Relaxed point defects in Ti3Se (Cmcm)

Each is one defect in a periodic cell, named by the atoms that it adds and removes. Nearby atoms may have rearranged, and its site needn't be the most stable one. Unless it was free, the lattice is the bulk crystal's, which may come from another functional.

One interstitial C atom (CSe16Ti48), relaxed in r2SCAN with the lattice free:
65
Lattice="-6.8131 0.0113 -8.0012 6.8131 9.5953 -0.0135 13.6261 19.2131 -16.0295" pbc="T T T"
Ti 11.932 24.502 -22.098
Se 13.629 26.559 -22.087
Ti 10.231 22.684 -20.384
Ti 15.321 27.493 -20.385
Ti 8.508 20.479 -19.731
Ti 13.599 25.288 -19.732
Se 15.321 26.198 -18.062
Se 5.092 16.617 -18.04
Ti 6.805 18.659 -18.046
Ti 10.212 18.659 -18.046
Se 10.201 21.413 -18.029
Ti 11.898 23.47 -18.018
Ti 6.799 15.677 -16.368
Ti 8.508 20.408 -16.354
Ti 11.92 20.469 -16.371
Ti 17.031 25.272 -16.382
Ti 3.295 13.052 -15.684
Ti 8.508 17.845 -15.718
Ti 11.91 17.897 -15.731
Ti 13.612 22.689 -15.733
Ti 5.085 14.895 -14.083
Ti 13.618 19.706 -14.055
Se 15.321 21.763 -14.052
Se 5.092 12.153 -14.047
Ti 8.508 14.906 -14.028
Se 6.792 16.939 -14.045
Se 10.225 16.939 -14.045
Ti 10.219 19.671 -14.036
Ti 3.411 13.086 -12.366
Ti 6.786 13.077 -12.369
Ti 8.508 17.879 -12.401
Ti 11.938 17.879 -12.374
Ti 1.695 10.88 -11.685
Ti 5.125 10.88 -11.712
Ti 6.793 15.673 -11.72
Ti 10.224 15.673 -11.72
Ti -0.016 9.088 -10.051
Ti 3.406 9.088 -10.051
Ti 8.508 13.851 -10.091
Se 8.508 16.697 -10.115
Se -1.702 7.011 -10.025
Se 3.412 11.82 -10.042
Se 6.816 11.806 -10.014
Ti 5.119 13.864 -10.003
Ti 0.096 6.111 -8.389
Ti 1.695 10.914 -8.368
Ti 5.097 10.862 -8.356
Ti 10.108 15.707 -8.402
C 8.508 14.374 -8.043
Ti -3.408 3.487 -7.704
Ti 5.106 8.29 -7.716
Ti 1.695 8.35 -7.732
Ti 6.909 13.041 -7.683
Se 3.388 7.346 -6.057
Se -1.702 2.546 -6.033
Ti 1.695 5.301 -5.981
Ti 3.398 10.1 -6.041
Ti 6.797 10.064 -6.021
Se 8.508 12.051 -5.97
Ti -0.02 3.479 -4.351
Ti 5.079 8.272 -4.36
Ti -1.734 1.274 -3.697
Ti 3.418 6.075 -3.702
Se -0.021 2.213 -2.027
Ti 1.695 4.246 -2.043
